Relaxed surfaces of Ir2SnSTe2 (P21/c)

Miller indices refer to the conventional cell with roughly a = 6.2 Å, b = 6.3 Å, c = 12.5 Å, beta = 90.3°. A slab's termination, or an adsorbate's site, needn't be the most stable one. Unless it was free, the lattice is the bulk crystal's, which may come from another functional.

A (001) slab with C added as an adsorbate (1 C, 8 Ir, 4 S, 4 Sn and 8 Te atoms), relaxed in RPBE with the first 16 atoms held:
25
Lattice="6.3709 0 0 0 6.4433 0 0 0 25.5227" pbc="T T F"
Te 4.193 4.201 5.826
S 5.598 1.04 6.187
Ir 6.351 5.291 6.781
Ir 3.468 1.928 6.889
Sn 0.847 2.765 7.414
Te 2.418 5.988 7.367
Te 4.045 2.912 9.154
Sn 5.627 6.124 9.211
Ir 3.108 5.257 9.858
Ir 0.009 2.147 9.982
S 0.772 4.419 10.591
Te 2.312 1.196 10.693
Te 4.047 5.247 12.33
S 5.587 2.024 12.432
Ir 6.35 4.297 13.04
Ir 3.252 1.186 13.165
Sn 0.759 0.326 13.778
Te 2.326 3.553 13.88
Sn 5.718 3.766 15.639
Te 4.091 0.619 15.655
Ir 0.159 1.259 16.221
Ir 3.214 4.682 16.663
S 0.896 5.504 16.84
Te 2.334 2.202 17.342
C 4.028 4.908 18.16

A (001) slab with C added as an adsorbate (1 C, 8 Ir, 4 S, 4 Sn and 8 Te atoms), relaxed in RPBE with the first 16 atoms held:
25
Lattice="6.3709 0 0 0 6.4433 0 0 0 25.5227" pbc="T T F"
Te 4.193 4.201 5.826
S 5.598 1.04 6.187
Ir 6.351 5.291 6.781
Ir 3.468 1.928 6.889
Sn 0.847 2.765 7.414
Te 2.418 5.988 7.367
Te 4.045 2.912 9.154
Sn 5.627 6.124 9.211
Ir 3.108 5.257 9.858
Ir 0.009 2.147 9.982
S 0.772 4.419 10.591
Te 2.312 1.196 10.693
Te 4.047 5.247 12.33
S 5.587 2.024 12.432
Ir 6.35 4.297 13.04
Ir 3.252 1.186 13.165
Sn 0.737 0.313 13.77
Te 2.336 3.535 13.879
Te 3.857 0.47 15.653
Sn 5.55 3.904 15.675
Ir 6.335 1.101 16.231
Ir 2.91 4.484 16.199
C 0.41 5.683 16.706
Te 2.121 2.195 17.266
S 1.449 5.167 17.97

A (001) slab with C added as an adsorbate (1 C, 8 Ir, 4 S, 4 Sn and 8 Te atoms), relaxed in RPBE with the first 16 atoms held:
25
Lattice="6.3709 0 0 0 6.4433 0 0 0 25.5227" pbc="T T F"
Te 4.193 4.201 5.826
S 5.598 1.04 6.187
Ir 6.351 5.291 6.781
Ir 3.468 1.928 6.889
Sn 0.847 2.765 7.414
Te 2.418 5.988 7.367
Te 4.045 2.912 9.154
Sn 5.627 6.124 9.211
Ir 3.108 5.257 9.858
Ir 0.009 2.147 9.982
S 0.772 4.419 10.591
Te 2.312 1.196 10.693
Te 4.047 5.247 12.33
S 5.587 2.024 12.432
Ir 6.35 4.297 13.04
Ir 3.252 1.186 13.165
Sn 0.723 0.344 13.852
Te 2.327 3.544 13.871
Sn 5.458 3.565 15.478
Te 3.921 0.425 15.634
Ir 6.329 1.214 16.318
Ir 2.952 4.451 16.268
C 1.582 5.173 17.232
Te 2.238 2.122 17.304
S 0.159 5.728 17.782

A (001) slab (8 Ir, 4 S, 4 Sn and 8 Te atoms), relaxed in RPBE with the first 16 atoms held:
24
Lattice="6.3709 0 0 0 6.4433 0 0 0 25.5227" pbc="T T F"
Te 4.193 4.201 5.826
S 5.598 1.04 6.187
Ir 6.351 5.291 6.781
Ir 3.468 1.928 6.889
Sn 0.847 2.765 7.414
Te 2.418 5.988 7.367
Te 4.045 2.912 9.154
Sn 5.627 6.124 9.211
Ir 3.108 5.257 9.858
Ir 0.009 2.147 9.982
S 0.772 4.419 10.591
Te 2.312 1.196 10.693
Te 4.047 5.247 12.33
S 5.587 2.024 12.432
Ir 6.35 4.297 13.04
Ir 3.252 1.186 13.165
Sn 0.731 0.319 13.81
Te 2.314 3.531 13.868
Sn 5.51 3.681 15.607
Te 3.94 0.456 15.654
Ir 2.887 4.518 16.131
Ir 0.007 1.154 16.239
S 0.761 5.407 16.835
Te 2.162 2.246 17.195
